Relaxed crystal structures

Sc2MnIr5B2 (P4/mbm), relaxed in PBE:
{"group": "P4/mbm", "cell": {"a": 9.388, "c": 3.078}, "sites": [["Sc", "4g", 0.1762, 0.6762, 0], ["Mn", "2a", 0, 0, 0], ["Ir", "2c", 0, 0.5, 0.5], ["Ir", "8j", 0.0705, 0.217, 0.5], ["B", "4g", 0.3758, 0.8758, 0]]}
